Relaxed surfaces of AgBO2 (Cc)

Miller indices refer to the conventional cell with roughly a = 4.3 Å, b = 12.3 Å, c = 4.4 Å, beta = 100.9°. A slab's termination, or an adsorbate's site, needn't be the most stable one. Unless it was free, the lattice is the bulk crystal's, which may come from another functional.

A (010) slab (4 Ag, 4 B and 8 O atoms), relaxed in r2SCAN:
16
Lattice="4.2668 0 0 -0.7319 4.3515 0 0 0 26.4721" pbc="T T F"
Ag 1.674 3.607 8.408
O 2.621 1.467 8.702
B 3.501 1.805 9.636
O -0.397 3.179 9.757
O -0.158 0.992 10.574
B 3.397 3.985 10.779
O 2.97 3.453 11.944
Ag 0.003 2.285 13.129
Ag 2.502 0.109 13.343
O 1.202 1.277 14.528
B 1.629 1.809 15.693
O 1.609 3.168 15.898
O 2.102 1.003 16.715
B 1.002 3.981 16.836
O 0.121 3.643 17.77
Ag -0.094 1.431 18.065

A (010) slab with H added as an adsorbate (12 Ag, 12 B, 1 H and 24 O atoms, net moment 1 μB), relaxed in r2SCAN with the first 24 atoms held:
49
Lattice="-4.9986 4.3515 0 -7.8017 -4.3515 0 0 0 26.4721" pbc="T T F"
Ag -10.395 -0.744 7.158
Ag -6.128 -0.744 7.158
Ag -1.861 -0.744 7.158
O -9.448 -2.884 7.452
O -5.181 -2.884 7.452
O -5.913 1.467 7.452
B -8.567 -2.546 8.386
B -9.299 1.805 8.386
B -5.032 1.805 8.386
O -8.199 -1.173 8.507
O -3.932 -1.173 8.507
O -4.664 3.179 8.507
O -7.96 -3.359 9.324
O -8.692 0.992 9.324
O -4.425 0.992 9.324
B -8.672 -0.366 9.529
B -4.405 -0.366 9.529
B -5.137 3.985 9.529
O -9.099 -0.899 10.694
O -4.832 -0.899 10.694
O -5.564 3.453 10.694
Ag -7.799 -2.067 11.879
Ag -8.531 2.285 11.879
Ag -4.264 2.285 11.879
Ag -6.062 0.137 12.015
Ag -10.32 0.111 12.063
Ag -1.771 0.124 12.113
O -7.297 1.298 13.245
O -6.612 -3.091 13.271
O -3.022 1.348 13.328
B -6.78 1.875 14.349
B -6.077 -2.508 14.356
B -2.507 1.855 14.472
O -10.255 -1.118 14.625
O -6.298 -1.143 14.553
O -6.962 3.22 14.566
O -6.036 1.137 15.267
O -10.302 1.17 15.272
B -5.862 -0.212 15.452
B -9.862 -0.146 15.52
O -2.065 1.05 15.508
B -2.116 -0.361 15.731
O -5.221 -0.616 16.594
O -9.092 -0.303 16.61
O -2.305 -0.813 16.95
H -4.798 0.098 17.083
Ag -8.143 1.603 17.051
Ag -8.476 -2.412 17.27
Ag -5.878 -2.796 17.795

A (010) slab with H added as an adsorbate (12 Ag, 12 B, 1 H and 24 O atoms, net moment 1 μB), relaxed in r2SCAN with the first 24 atoms held:
49
Lattice="-4.9986 4.3515 0 -7.8017 -4.3515 0 0 0 26.4721" pbc="T T F"
Ag -10.395 -0.744 7.158
Ag -6.128 -0.744 7.158
Ag -1.861 -0.744 7.158
O -9.448 -2.884 7.452
O -5.181 -2.884 7.452
O -5.913 1.467 7.452
B -8.567 -2.546 8.386
B -9.299 1.805 8.386
B -5.032 1.805 8.386
O -8.199 -1.173 8.507
O -3.932 -1.173 8.507
O -4.664 3.179 8.507
O -7.96 -3.359 9.324
O -8.692 0.992 9.324
O -4.425 0.992 9.324
B -8.672 -0.366 9.529
B -4.405 -0.366 9.529
B -5.137 3.985 9.529
O -9.099 -0.899 10.694
O -4.832 -0.899 10.694
O -5.564 3.453 10.694
Ag -7.799 -2.067 11.879
Ag -8.531 2.285 11.879
Ag -4.264 2.285 11.879
Ag -6.044 0.12 12.049
Ag -10.316 0.117 12.076
Ag -1.774 0.118 12.1
O -7.335 1.276 13.242
O -6.572 -3.059 13.312
O -3.116 1.238 13.29
B -5.943 -2.548 14.402
B -6.818 1.841 14.352
O -5.763 -1.183 14.536
B -2.802 1.736 14.507
O -7.004 3.174 14.63
O -10.541 -1.255 14.704
O -6.073 1.049 15.213
B -6.43 -0.318 15.366
O -10.464 0.981 15.403
B -11.055 -0.308 15.552
O -2.471 0.936 15.58
B -2.61 -0.463 15.67
O -7.404 -0.65 16.228
O -12.045 -0.449 16.434
Ag -7.988 -2.743 16.479
O -3.254 -0.966 16.713
Ag -8.121 1.3 16.954
Ag -5.51 2.412 17.294
H -6.664 1.471 18.085

A (010) slab (12 Ag, 12 B and 24 O atoms), relaxed in r2SCAN with the first 24 atoms held:
48
Lattice="-4.9986 4.3515 0 -7.8017 -4.3515 0 0 0 26.4721" pbc="T T F"
Ag -10.395 -0.744 7.158
Ag -6.128 -0.744 7.158
Ag -1.861 -0.744 7.158
O -9.448 -2.884 7.452
O -5.181 -2.884 7.452
O -5.913 1.467 7.452
B -8.567 -2.546 8.386
B -9.299 1.805 8.386
B -5.032 1.805 8.386
O -8.199 -1.173 8.507
O -3.932 -1.173 8.507
O -4.664 3.179 8.507
O -7.96 -3.359 9.324
O -8.692 0.992 9.324
O -4.425 0.992 9.324
B -8.672 -0.366 9.529
B -4.405 -0.366 9.529
B -5.137 3.985 9.529
O -9.099 -0.899 10.694
O -4.832 -0.899 10.694
O -5.564 3.453 10.694
Ag -7.799 -2.067 11.879
Ag -8.531 2.285 11.879
Ag -4.264 2.285 11.879
Ag -10.311 0.116 12.089
Ag -6.035 0.112 12.062
Ag -1.785 0.122 12.078
O -7.372 1.207 13.241
O -6.508 -2.971 13.319
O -3.116 1.233 13.276
B -5.847 -2.487 14.39
B -6.965 1.803 14.382
B -2.799 1.708 14.502
O -10.461 -1.267 14.647
O -2.236 -1.205 14.566
O -5.796 -1.133 14.67
O -10.168 0.998 15.25
O -6.293 1.085 15.35
B -6.464 -0.304 15.549
B -10.633 -0.304 15.597
O -2.588 0.911 15.596
B -2.466 -0.464 15.733
O -7.26 -0.703 16.554
O -11.206 -0.435 16.811
O -2.527 -1.023 16.964
Ag -7.031 -2.742 17.094
Ag -8.348 1.263 17.063
Ag -5.394 3.285 17.062

A (010) slab with OH added as an adsorbate (12 Ag, 12 B, 1 H and 25 O atoms, net moment 0.8 μB), relaxed in r2SCAN with the first 24 atoms held:
50
Lattice="-4.9986 4.3515 0 -7.8017 -4.3515 0 0 0 26.4721" pbc="T T F"
Ag -10.395 -0.744 7.158
Ag -6.128 -0.744 7.158
Ag -1.861 -0.744 7.158
O -9.448 -2.884 7.452
O -5.181 -2.884 7.452
O -5.913 1.467 7.452
B -8.567 -2.546 8.386
B -9.299 1.805 8.386
B -5.032 1.805 8.386
O -8.199 -1.173 8.507
O -3.932 -1.173 8.507
O -4.664 3.179 8.507
O -7.96 -3.359 9.324
O -8.692 0.992 9.324
O -4.425 0.992 9.324
B -8.672 -0.366 9.529
B -4.405 -0.366 9.529
B -5.137 3.985 9.529
O -9.099 -0.899 10.694
O -4.832 -0.899 10.694
O -5.564 3.453 10.694
Ag -7.799 -2.067 11.879
Ag -8.531 2.285 11.879
Ag -4.264 2.285 11.879
Ag -6.043 0.115 12.034
Ag -10.309 0.097 12.093
Ag -1.758 0.123 12.106
O -7.351 1.23 13.23
O -6.539 -3.01 13.267
O -3.077 1.284 13.265
B -5.852 -2.511 14.333
B -6.772 1.857 14.276
O -5.672 -1.122 14.422
B -2.86 1.793 14.517
O -6.971 3.209 14.465
O -10.864 -1.24 14.747
O -5.959 1.129 15.137
O -10.277 1.047 15.276
B -6.198 -0.266 15.362
B -2.375 -0.463 15.627
O -2.44 0.938 15.55
B -10.796 -0.237 15.81
O -6.937 -0.602 16.412
Ag -8.082 -2.477 16.468
O -12.017 -0.005 16.513
O -2.629 -1.085 16.777
O -9.707 -0.675 16.828
Ag -8.356 1.227 16.81
Ag -5.337 2.574 16.916
H -10.175 -0.779 17.662

A (010) slab with OH added as an adsorbate (12 Ag, 12 B, 1 H and 25 O atoms, net moment 1 μB), relaxed in r2SCAN with the first 24 atoms held:
50
Lattice="-4.9986 4.3515 0 -7.8017 -4.3515 0 0 0 26.4721" pbc="T T F"
Ag -10.395 -0.744 7.158
Ag -6.128 -0.744 7.158
Ag -1.861 -0.744 7.158
O -9.448 -2.884 7.452
O -5.181 -2.884 7.452
O -5.913 1.467 7.452
B -8.567 -2.546 8.386
B -9.299 1.805 8.386
B -5.032 1.805 8.386
O -8.199 -1.173 8.507
O -3.932 -1.173 8.507
O -4.664 3.179 8.507
O -7.96 -3.359 9.324
O -8.692 0.992 9.324
O -4.425 0.992 9.324
B -8.672 -0.366 9.529
B -4.405 -0.366 9.529
B -5.137 3.985 9.529
O -9.099 -0.899 10.694
O -4.832 -0.899 10.694
O -5.564 3.453 10.694
Ag -7.799 -2.067 11.879
Ag -8.531 2.285 11.879
Ag -4.264 2.285 11.879
Ag -6.044 0.125 12.043
Ag -10.318 0.117 12.073
Ag -1.778 0.119 12.099
O -7.322 1.291 13.232
O -6.562 -3.053 13.324
O -3.125 1.234 13.297
B -5.893 -2.519 14.375
B -6.822 1.848 14.36
O -5.774 -1.16 14.536
B -2.764 1.737 14.5
O -6.982 3.188 14.625
O -10.424 -1.252 14.664
O -6.132 1.05 15.247
O -10.291 0.998 15.318
B -6.472 -0.312 15.363
B -10.901 -0.29 15.512
B -2.665 -0.463 15.627
O -2.456 0.939 15.579
O -7.467 -0.676 16.19
Ag -7.978 -2.791 16.42
O -11.853 -0.384 16.429
O -3.439 -0.966 16.569
Ag -8.39 1.289 16.724
Ag -5.355 2.578 17.306
H -6.546 0.517 18.244
O -6.874 1.426 18.223

A (010) slab (12 Ag, 12 B and 24 O atoms), relaxed in r2SCAN with the first 24 atoms held:
48
Lattice="-4.9986 4.3515 0 -7.8017 -4.3515 0 0 0 26.4721" pbc="T T F"
Ag -10.395 -0.744 7.158
Ag -6.128 -0.744 7.158
Ag -1.861 -0.744 7.158
O -9.448 -2.884 7.452
O -5.181 -2.884 7.452
O -5.913 1.467 7.452
B -8.567 -2.546 8.386
B -9.299 1.805 8.386
B -5.032 1.805 8.386
O -8.199 -1.173 8.507
O -3.932 -1.173 8.507
O -4.664 3.179 8.507
O -7.96 -3.359 9.324
O -8.692 0.992 9.324
O -4.425 0.992 9.324
B -8.672 -0.366 9.529
B -4.405 -0.366 9.529
B -5.137 3.985 9.529
O -9.099 -0.899 10.694
O -4.832 -0.899 10.694
O -5.564 3.453 10.694
Ag -7.799 -2.067 11.879
Ag -8.531 2.285 11.879
Ag -4.264 2.285 11.879
Ag -10.295 0.106 12.099
Ag -6.031 0.108 12.093
Ag -1.764 0.108 12.095
O -6.604 -3.082 13.279
O -7.333 1.273 13.275
O -3.07 1.27 13.278
B -6.191 -2.552 14.45
B -6.925 1.801 14.449
B -2.659 1.799 14.45
O -10.487 -1.194 14.657
O -6.218 -1.193 14.657
O -6.96 3.158 14.658
O -10.726 0.993 15.475
O -6.459 0.994 15.473
O -2.199 0.993 15.478
B -11.093 -0.381 15.595
B -6.824 -0.38 15.595
B -2.564 -0.382 15.6
O -7.701 -0.718 16.533
O -3.439 -0.721 16.54
O -4.172 3.632 16.53
Ag -7.921 -2.929 16.826
Ag -8.647 1.418 16.837
Ag -4.386 1.42 16.836

A (010) slab (12 Ag, 12 B and 24 O atoms), relaxed in HSE06+D4 with the first 24 atoms held:
48
Lattice="-4.9986 4.3515 0 -7.8017 -4.3515 0 0 0 26.4721" pbc="T T F"
Ag -10.395 -0.744 7.158
Ag -6.128 -0.744 7.158
Ag -1.861 -0.744 7.158
O -9.448 -2.884 7.452
O -5.181 -2.884 7.452
O -5.913 1.467 7.452
B -8.567 -2.546 8.386
B -9.299 1.805 8.386
B -5.032 1.805 8.386
O -8.199 -1.173 8.507
O -3.932 -1.173 8.507
O -4.664 3.179 8.507
O -7.96 -3.359 9.324
O -8.692 0.992 9.324
O -4.425 0.992 9.324
B -8.672 -0.366 9.529
B -4.405 -0.366 9.529
B -5.137 3.985 9.529
O -9.099 -0.899 10.694
O -4.832 -0.899 10.694
O -5.564 3.453 10.694
Ag -7.799 -2.067 11.879
Ag -8.531 2.285 11.879
Ag -4.264 2.285 11.879
Ag -10.289 0.106 12.093
Ag -6.022 0.106 12.093
Ag -1.755 0.106 12.093
O -6.565 -3.045 13.263
O -7.297 1.306 13.263
O -3.03 1.306 13.263
B -6.137 -2.526 14.428
B -6.869 1.825 14.428
B -2.602 1.825 14.428
O -10.406 -1.169 14.636
O -6.14 -1.169 14.636
O -6.872 3.182 14.636
O -10.681 1.013 15.447
O -6.414 1.013 15.447
O -2.148 1.013 15.447
B -11.029 -0.364 15.567
B -6.762 -0.364 15.567
B -2.495 -0.364 15.567
O -11.9 -0.709 16.499
O -7.634 -0.709 16.499
O -3.367 -0.709 16.499
Ag -7.896 -2.915 16.826
Ag -8.628 1.436 16.826
Ag -4.361 1.436 16.826

A (010) slab with OH added as an adsorbate (12 Ag, 12 B, 1 H and 25 O atoms, net moment 1 μB), relaxed in HSE06+D4 with the first 24 atoms held:
50
Lattice="-4.9986 4.3515 0 -7.8017 -4.3515 0 0 0 26.4721" pbc="T T F"
Ag -10.395 -0.744 7.158
Ag -6.128 -0.744 7.158
Ag -1.861 -0.744 7.158
O -9.448 -2.884 7.452
O -5.181 -2.884 7.452
O -5.913 1.467 7.452
B -8.567 -2.546 8.386
B -9.299 1.805 8.386
B -5.032 1.805 8.386
O -8.199 -1.173 8.507
O -3.932 -1.173 8.507
O -4.664 3.179 8.507
O -7.96 -3.359 9.324
O -8.692 0.992 9.324
O -4.425 0.992 9.324
B -8.672 -0.366 9.529
B -4.405 -0.366 9.529
B -5.137 3.985 9.529
O -9.099 -0.899 10.694
O -4.832 -0.899 10.694
O -5.564 3.453 10.694
Ag -7.799 -2.067 11.879
Ag -8.531 2.285 11.879
Ag -4.264 2.285 11.879
Ag -6.05 0.128 12.018
Ag -10.318 0.116 12.059
Ag -1.775 0.114 12.095
O -7.302 1.3 13.207
O -6.537 -3.041 13.309
O -3.109 1.247 13.279
B -6.784 1.85 14.322
B -5.856 -2.519 14.35
O -5.716 -1.166 14.513
B -2.745 1.732 14.481
O -6.932 3.188 14.591
O -10.386 -1.263 14.656
O -6.092 1.045 15.195
B -6.429 -0.314 15.316
O -10.263 0.989 15.287
B -10.879 -0.294 15.482
O -2.447 0.921 15.549
B -2.631 -0.48 15.589
O -7.432 -0.675 16.128
Ag -7.985 -2.781 16.398
O -11.841 -0.38 16.381
O -3.387 -1.004 16.529
Ag -8.363 1.267 16.689
Ag -5.261 2.493 17.269
H -6.557 0.446 18.175
O -6.852 1.363 18.156

A (010) slab with OH added as an adsorbate (12 Ag, 12 B, 1 H and 25 O atoms, net moment 1 μB), relaxed in HSE06+D4 with the first 24 atoms held:
50
Lattice="-4.9986 4.3515 0 -7.8017 -4.3515 0 0 0 26.4721" pbc="T T F"
Ag -10.395 -0.744 7.158
Ag -6.128 -0.744 7.158
Ag -1.861 -0.744 7.158
O -9.448 -2.884 7.452
O -5.181 -2.884 7.452
O -5.913 1.467 7.452
B -8.567 -2.546 8.386
B -9.299 1.805 8.386
B -5.032 1.805 8.386
O -8.199 -1.173 8.507
O -3.932 -1.173 8.507
O -4.664 3.179 8.507
O -7.96 -3.359 9.324
O -8.692 0.992 9.324
O -4.425 0.992 9.324
B -8.672 -0.366 9.529
B -4.405 -0.366 9.529
B -5.137 3.985 9.529
O -9.099 -0.899 10.694
O -4.832 -0.899 10.694
O -5.564 3.453 10.694
Ag -7.799 -2.067 11.879
Ag -8.531 2.285 11.879
Ag -4.264 2.285 11.879
Ag -10.33 0.115 12.048
Ag -6.071 0.137 11.995
Ag -1.76 0.123 12.107
O -6.505 -2.976 13.261
O -7.337 1.245 13.25
O -3.049 1.32 13.282
B -5.787 -2.494 14.296
B -6.755 1.854 14.29
O -5.603 -1.111 14.419
B -2.817 1.823 14.511
O -6.899 3.215 14.473
O -10.906 -1.235 14.791
O -10.197 1.048 15.22
O -5.981 1.109 15.181
B -6.171 -0.293 15.355
O -2.278 0.983 15.518
B -2.257 -0.429 15.623
B -10.766 -0.177 15.779
Ag -8.114 -2.405 16.366
O -6.907 -0.679 16.394
O -12.009 0.13 16.454
O -2.495 -1.005 16.791
O -9.724 -0.629 16.818
Ag -8.376 1.344 16.82
Ag -5.219 2.594 16.849
H -10.189 -0.745 17.65
